Relaxed structures from a DFT study of the aqueous equilibrium [Pd(OH)2(H2O)2] ⇌ [Pd(OH)3(H2O)]⁻ + H⁺

They can include metastable forms and fragments. Learned potentials proposed many of the starting structures.

A dissolved species (6 H, 4 O and 1 Pd atoms, singlet), relaxed in B3LYP-D4 in a continuum of water:
11
pbc="F F F"
Pd 0.147 0.067 0.131
O 0.107 -0.777 -1.819
O 2.115 0.129 0.008
O 0.082 0.903 1.918
O -1.97 -0.101 0.204
H 0.964 0.861 2.32
H -2.414 0.452 -0.462
H -0.169 -1.709 -1.816
H 2.456 0.746 0.674
H 0.995 -0.775 -2.218
H -2.312 0.206 1.061

A dissolved species (6 H, 4 O and 1 Pd atoms, singlet), relaxed in B3LYP-D4 in a continuum of water:
11
pbc="F F F"
Pd -0.244 0.061 0.056
O -0.925 0.871 1.723
O 0.98 -1.181 1.271
O 0.486 -0.92 -1.682
O -1.381 1.163 -1.121
H -1.275 1.753 1.527
H 1.9 -1.238 0.961
H 1.033 -0.821 2.173
H 0.013 -0.615 -2.476
H 1.424 -0.731 -1.855
H -2.013 1.657 -0.577

A dissolved species with 12 outer waters (30 H, 16 O and 1 Pd atoms, singlet), relaxed in B3LYP-D4 in a continuum of water:
47
pbc="F F F"
Pd 0.03 0.571 -0.968
O -0.124 -1.067 -2.265
O 2.018 0.479 -1.12
O 0.1 2.108 0.307
O -2.061 0.506 -0.83
H 1.013 2.453 0.363
H -2.44 1.183 -1.457
H -0.609 -1.76 -1.752
H 2.426 1.29 -0.766
H 0.782 -1.425 -2.489
H -2.398 0.802 0.064
O 2.876 2.657 0.542
H 3.111 2.069 1.303
H 3.45 3.434 0.61
O 2.452 -1.591 -2.741
H 2.764 -2.29 -2.121
H 2.516 -0.757 -2.207
O 3.272 -3.339 -0.702
H 2.984 -2.654 -0.045
H 2.66 -4.08 -0.576
O -0.081 -1.808 1.785
H -0.3 -0.891 2.07
H -0.675 -2.001 1.027
O -0.542 0.834 2.522
H -0.205 1.36 1.731
H -0.097 1.195 3.302
O 2.461 -1.261 0.886
H 2.303 -0.627 0.129
H 1.551 -1.497 1.202
O 3.263 0.795 2.515
H 3.02 -0.011 1.99
H 4.174 0.644 2.806
O -1.708 -2.33 -0.471
H -2.238 -1.516 -0.558
H -2.333 -3.088 -0.575
O -3.006 1.499 1.488
H -2.233 1.277 2.056
H -2.818 2.411 1.182
O -2.915 2.618 -2.237
H -3.878 2.712 -2.294
H -2.642 3.178 -1.468
O -1.957 3.719 0.067
H -1.099 3.193 0.143
H -1.734 4.641 0.259
O -3.347 -4.521 -0.746
H -3.588 -4.683 -1.672
H -4.198 -4.432 -0.287

A dissolved species with 12 outer waters (30 H, 16 O and 1 Pd atoms, singlet), relaxed in B3LYP-D4 in a continuum of water:
47
pbc="F F F"
Pd 0.144 1.066 -0.732
O 0.275 1.081 -2.829
O 2.135 1.179 -0.631
O -0.045 1.001 1.253
O -1.918 0.818 -0.958
H 0.843 1.072 1.66
H -2.226 1.318 -1.756
H 0.194 0.12 -3.114
H 2.418 1.415 0.271
H 1.18 1.398 -3.099
H -2.505 1.084 -0.199
O -1.645 2.682 2.469
H -1.605 2.466 3.413
H -0.981 2.065 2.025
O 0.896 -2.661 3.2
H 0.859 -3.622 3.089
H 0.198 -2.303 2.593
O 0.138 -2.572 -0.847
H -0.293 -2.204 -0.027
H 0.047 -3.534 -0.784
O -0.107 -1.476 -3.349
H 0.583 -1.906 -3.877
H -0.05 -1.896 -2.455
O -0.834 -1.525 1.445
H -1.811 -1.501 1.582
H -0.546 -0.563 1.414
O 2.738 -1.469 -0.65
H 1.863 -1.906 -0.743
H 2.531 -0.496 -0.688
O 2.615 1.151 2.209
H 2.871 0.192 2.267
H 2.92 1.565 3.03
O 2.779 2.024 -3.023
H 2.724 1.768 -2.056
H 3.432 1.423 -3.413
O -2.242 2.178 -3.284
H -1.309 1.896 -3.401
H -2.734 1.73 -3.989
O 3.171 -1.501 2.089
H 2.39 -1.956 2.482
H 3.04 -1.567 1.111
O -3.569 -1.262 1.835
H -3.656 -0.313 1.579
H -4.094 -1.746 1.18
O -3.537 1.402 1.101
H -2.953 1.95 1.696
H -4.324 1.935 0.915

A dissolved species with 12 outer waters (30 H, 16 O and 1 Pd atoms, singlet), relaxed in B3LYP-D4 in a continuum of water:
47
pbc="F F F"
Pd -0.373 0.22 -0.635
O -0.47 -1.274 -2.09
O 1.596 -0.054 -0.391
O -0.46 1.568 0.835
O -2.452 0.368 -0.854
H 0.438 1.887 1.057
H -2.749 1.234 -0.47
H -0.649 -2.103 -1.563
H 1.921 0.616 0.243
H 0.353 -1.441 -2.628
H -2.789 -0.342 -0.235
O 2.058 3.047 -2.854
H 2.458 3.435 -3.647
H 2.405 2.119 -2.815
O 2.278 2.176 1.228
H 2.731 2.308 2.074
H 2.534 2.941 0.651
O -2.857 -1.58 0.918
H -2.39 -1.093 1.65
H -3.722 -1.877 1.282
O -1.448 -0.119 2.723
H -1.056 0.534 2.081
H -0.694 -0.693 2.989
O 2.873 4.182 -0.509
H 2.572 3.823 -1.383
H 2.32 4.962 -0.353
O -0.958 -3.226 -0.316
H -0.114 -3.038 0.156
H -1.647 -2.723 0.179
O -2.702 2.81 0.303
H -1.799 2.5 0.609
H -3.251 2.833 1.101
O 2.916 0.47 -2.558
H 2.435 0.266 -1.684
H 3.863 0.405 -2.363
O -5.292 -2.478 1.91
H -5.396 -2.313 2.861
H -6.047 -2.024 1.504
O 1.465 -2.406 0.81
H 2.278 -2.913 0.67
H 1.595 -1.525 0.341
O 1.667 -1.668 -3.664
H 2.145 -2.481 -3.443
H 2.249 -0.93 -3.351
O 0.713 -1.767 3.362
H 0.429 -2.583 3.802
H 1.023 -2.054 2.467

A dissolved species (5 H, 4 O and 1 Pd atoms, charge -1, singlet), relaxed in B3LYP-D4 in a continuum of water:
10
pbc="F F F"
Pd 0.053 -0.109 -0.147
O 1.429 -1.504 -0.509
O -1.388 -1.339 -0.867
O 1.389 1.224 0.587
O -1.464 1.354 0.179
H 2.295 -1.122 -0.304
H -0.957 -2.163 -1.136
H 2.193 0.756 0.856
H -2.315 0.954 0.427
H -1.234 1.948 0.913

A dissolved species (5 H, 4 O and 1 Pd atoms, charge -1, singlet), relaxed in B3LYP-D4 in a continuum of water:
10
pbc="F F F"
Pd -0.165 -0.05 -0.053
O -0.091 -1.333 -1.618
O -1.853 0.729 -0.77
O -0.122 1.162 1.57
O 1.622 -0.961 0.673
H -0.875 -1.17 -2.163
H -2.193 1.352 -0.111
H -0.68 1.936 1.407
H 2.206 -0.319 1.111
H 2.151 -1.345 -0.046

A dissolved species (3 H, 3 O and 1 Pd atoms, charge -1, singlet), relaxed in B3LYP-D4 in a continuum of water:
7
pbc="F F F"
Pd 0.205 0.085 -0.681
O 0.051 -1.909 -0.769
O -0.151 0.191 1.26
O 0.444 2.071 -0.822
H -0.867 -2.164 -0.586
H -0.246 -0.733 1.54
H 0.565 2.459 0.057

A dissolved species (3 H, 3 O and 1 Pd atoms, charge -1, singlet), relaxed in B3LYP-D4 in a continuum of water:
7
pbc="F F F"
Pd 0.1 -0.008 -0.709
O -0.407 1.86 -1.229
O -0.507 0.28 1.149
O 0.63 -1.917 -0.427
H 1.425 -1.942 0.127
H -0.838 2.311 -0.487
H -0.403 -0.585 1.577

A dissolved species with 12 outer waters (29 H, 16 O and 1 Pd atoms, charge -1, singlet), relaxed in B3LYP-D4 in a continuum of water:
46
pbc="F F F"
Pd -0.118 0.014 0.339
O 1.469 -0.853 -0.505
O -1.353 -1.266 -0.641
O 1.042 1.378 1.298
O -1.811 0.951 1.177
H 2.242 -0.522 -0.009
H -0.852 -2.043 -0.929
H 1.954 1.032 1.352
H -2.562 0.301 1.234
H -1.575 1.281 2.084
O 4.478 1.2 -1.437
H 3.674 0.957 -1.962
H 5.208 0.722 -1.859
O 0.918 3.295 -0.532
H 1.019 2.603 0.191
H 1.085 4.145 -0.098
O 2.12 0.506 -2.683
H 2.235 -0.114 -3.419
H 1.802 -0.054 -1.913
O -2.44 0.479 -2.398
H -2.154 1.336 -2.01
H -1.997 -0.206 -1.827
O 3.708 0.251 1.065
H 3.978 -0.688 1.188
H 4.093 0.546 0.207
O -4.642 -3.089 2.239
H -4.258 -2.369 1.68
H -4.927 -3.765 1.606
O -3.554 -1.044 0.774
H -4.168 -0.646 0.112
H -2.759 -1.317 0.226
O -1.796 2.826 -0.961
H -1.954 2.291 -0.157
H -0.838 3.052 -0.892
O -0.52 1.859 3.344
H -0.598 2.816 3.476
H 0.209 1.739 2.66
O 4.173 -2.474 1.45
H 4.948 -2.833 0.993
H 3.394 -2.872 0.985
O -4.921 0.234 -1.279
H -4.063 0.336 -1.771
H -5.472 -0.327 -1.845
O 1.879 -3.359 0.191
H 1.648 -2.435 -0.133
H 2.055 -3.874 -0.61

A dissolved species with 12 outer waters (29 H, 16 O and 1 Pd atoms, charge -1, singlet), relaxed in B3LYP-D4 in a continuum of water:
46
pbc="F F F"
Pd 0.255 0.32 -0.39
O 0.969 -1.527 -0.725
O -1.07 0.053 -1.923
O 1.516 0.632 1.155
O -0.487 2.264 -0.126
H 1.663 -1.726 -0.076
H -1.3 -0.891 -1.946
H 2.284 0.03 1.073
H -1.38 2.304 -0.549
H -0.662 2.445 0.843
O -0.05 0.234 3.187
H 0.447 0.056 3.999
H 0.631 0.319 2.439
O -2.523 -3.176 1.087
H -2.101 -3.885 1.593
H -2.017 -3.133 0.234
O 0.386 0.639 -4.055
H -0.097 0.358 -4.846
H -0.219 0.417 -3.282
O -2.536 -0.802 2.51
H -2.47 -1.636 1.99
H -1.616 -0.543 2.743
O -3.581 1.522 1.499
H -3.421 1.567 0.533
H -3.261 0.628 1.777
O 3.606 -1.247 0.665
H 4.348 -1.327 1.282
H 3.992 -0.882 -0.171
O 4.396 -0.185 -1.741
H 3.649 -0.52 -2.307
H 5.199 -0.565 -2.128
O 1.95 3.137 1.968
H 1.05 3.406 2.21
H 1.832 2.204 1.631
O 2.254 -1.196 -3.052
H 1.681 -0.542 -3.514
H 1.765 -1.369 -2.197
O -1.17 -2.911 -1.246
H -0.96 -3.705 -1.759
H -0.286 -2.486 -1.014
O -1.202 2.634 2.429
H -2.117 2.346 2.191
H -0.804 1.835 2.848
O -2.914 1.728 -1.237
H -2.308 1.003 -1.608
H -3.32 2.174 -1.994

A dissolved species with 12 outer waters (29 H, 16 O and 1 Pd atoms, charge -1, singlet), relaxed in B3LYP-D4 in a continuum of water:
46
pbc="F F F"
Pd 0.193 1.292 0.099
O 1.888 0.408 -0.524
O -0.795 0.634 -1.553
O 1.14 1.952 1.777
O -1.573 2.241 0.697
H 2.617 1.006 -0.276
H -0.145 0.352 -2.22
H 1.342 1.15 2.305
H -2.371 1.652 0.636
H -1.492 2.57 1.63
O 1.553 -0.504 -2.938
H 1.8 -0.108 -2.043
H 2.158 -0.11 -3.583
O -2.095 -1.451 -0.663
H -2.576 -1.841 -1.408
H -1.566 -0.68 -1.059
O 3.782 -3.323 -0.579
H 4.549 -2.793 -0.842
H 3.261 -2.74 0.031
O -0.011 -3.227 -0.156
H 0.479 -3.264 -1.011
H -0.766 -2.614 -0.321
O 1.648 -3.221 -2.415
H 2.46 -3.307 -1.866
H 1.63 -2.268 -2.668
O -3.091 1.672 -2.332
H -2.167 1.351 -2.1
H -3.026 2.638 -2.354
O -3.712 0.671 0.162
H -3.253 -0.189 0.017
H -3.699 1.077 -0.74
O -0.783 3.077 3.122
H 0.055 2.709 2.686
H -0.661 4.037 3.16
O 1.635 -0.457 3.266
H 2.461 -0.458 3.771
H 1.822 -1.015 2.467
O 2.081 -1.79 0.931
H 2.033 -0.952 0.375
H 1.282 -2.303 0.654
O 3.514 2.552 0.759
H 4.188 2.213 1.365
H 2.638 2.379 1.22
O -6.251 0.41 1.215
H -6.818 0.086 0.499
H -5.355 0.487 0.808

A dissolved species with 12 outer waters (29 H, 16 O and 1 Pd atoms, charge -1, singlet), relaxed in B3LYP-D4 in a continuum of water:
46
pbc="F F F"
Pd 0.158 1.089 -0.372
O 1.627 0.012 -1.217
O -1.178 0.337 -1.702
O 1.472 1.843 0.987
O -1.4 2.191 0.491
H 2.462 0.486 -1.086
H -0.691 -0.014 -2.467
H 1.945 1.083 1.386
H -2.254 1.676 0.552
H -1.145 2.461 1.407
O 0.261 -3.421 -3.481
H 1.062 -3.939 -3.653
H 0.544 -2.474 -3.565
O -0.46 0.311 4.094
H -0.312 1.211 3.712
H 0.327 0.136 4.632
O -0.448 -3.642 -0.804
H -0.228 -3.581 -1.764
H -1.163 -2.984 -0.659
O 3.226 3.208 -0.479
H 3.818 3.659 0.139
H 2.581 2.706 0.101
O 1.556 -2.129 0.391
H 1.597 -1.357 -0.241
H 0.907 -2.752 -0.015
O -3.723 0.833 0.419
H -3.838 1.118 -0.517
H -3.372 -0.082 0.332
O -0.667 -1.618 2.112
H -0.549 -0.898 2.775
H 0.182 -1.692 1.628
O -2.264 -1.542 -0.133
H -1.74 -1.489 0.702
H -1.826 -0.888 -0.752
O 0.861 -0.781 -3.571
H 1.277 -0.445 -2.716
H 1.342 -0.357 -4.297
O -3.455 1.516 -2.264
H -2.542 1.116 -2.114
H -3.301 2.466 -2.375
O -0.118 2.685 2.806
H 0.623 2.43 2.147
H 0.109 3.549 3.181
O 2.707 -0.422 2.306
H 2.361 -1.147 1.744
H 3.669 -0.466 2.199

A dissolved species with 12 outer waters (29 H, 16 O and 1 Pd atoms, charge -1, singlet), relaxed in B3LYP-D4 in a continuum of water:
46
pbc="F F F"
Pd 1.308 0.658 0.469
O 2.669 -0.779 0.801
O 0.414 -0.474 -0.96
O 2.219 1.827 1.869
O -0.188 2.1 0.18
H 3.539 -0.345 0.849
H 0.974 -1.251 -1.117
H 2.13 1.363 2.716
H -1.071 1.714 0.485
H 0.003 2.887 0.759
O 1.817 -1.529 3.224
H 2.212 -1.235 2.352
H 2.526 -2.008 3.677
O 0.13 -3.248 1.8
H 0.741 -3.335 1.033
H 0.645 -2.682 2.42
O -3.625 1.692 -1.576
H -2.833 2.196 -1.873
H -3.586 0.868 -2.12
O -3.254 -2.724 -1.377
H -4.116 -2.811 -0.945
H -2.653 -2.344 -0.68
O 1.978 -3.059 -0.308
H 2.38 -2.23 0.087
H 2.71 -3.682 -0.424
O 4.765 1.351 1.187
H 3.846 1.601 1.492
H 5.286 1.27 2
O -3.231 -0.566 -3.136
H -2.274 -0.36 -3.245
H -3.258 -1.351 -2.54
O -0.581 0.258 -3.259
H -0.146 -0.023 -2.389
H 0.035 0.006 -3.962
O -1.151 2.814 -2.37
H -0.912 1.982 -2.84
H -0.741 2.687 -1.487
O -1.577 -1.561 0.388
H -0.841 -1.151 -0.164
H -1.089 -2.169 0.993
O 0.795 4.011 1.788
H 1.413 3.23 1.951
H 0.317 4.143 2.621
O -2.49 1.008 0.84
H -2.252 0.052 0.787
H -2.983 1.199 0.003

A dissolved species with 12 outer waters (29 H, 16 O and 1 Pd atoms, charge -1, singlet), relaxed in B3LYP-D4 in a continuum of water:
46
pbc="F F F"
Pd 0.192 -0.484 0.283
O 1.499 -1.374 -0.955
O -1.327 -1.545 -0.568
O 1.647 0.688 1.067
O -1.117 0.438 1.627
H 2.368 -1.388 -0.511
H -0.925 -2.271 -1.079
H 2.502 0.306 0.798
H -2.077 0.167 1.592
H -1.14 1.419 1.465
O 1.814 0.222 3.642
H 1.711 0.458 2.664
H 2.12 1.035 4.071
O -3.768 0.037 1.546
H -3.849 0.727 0.846
H -3.869 -0.83 1.082
O 3.935 -1.082 0.523
H 4.83 -0.812 0.272
H 3.976 -1.304 1.486
O -3.548 2.043 -0.379
H -2.794 2.49 0.061
H -3.123 1.461 -1.054
O -1.274 3.055 0.976
H -0.405 3.121 0.482
H -1.248 3.731 1.669
O 3.768 -1.632 3.206
H 3.095 -0.947 3.458
H 4.557 -1.417 3.725
O 0.42 -3.594 -1.859
H 0.439 -3.522 -2.825
H 0.928 -2.792 -1.531
O -0.012 1.901 -2.722
H -0.823 1.378 -2.527
H 0.662 1.219 -2.962
O -2.253 0.351 -2.126
H -1.915 -0.429 -1.575
H -2.735 -0.032 -2.873
O 1.876 -0.041 -3.187
H 1.732 -0.567 -2.339
H 1.646 -0.648 -3.906
O -3.636 -2.409 0.326
H -2.734 -2.12 -0.023
H -4.186 -2.535 -0.461
O 1.029 2.895 -0.352
H 0.679 2.544 -1.207
H 1.331 2.088 0.153
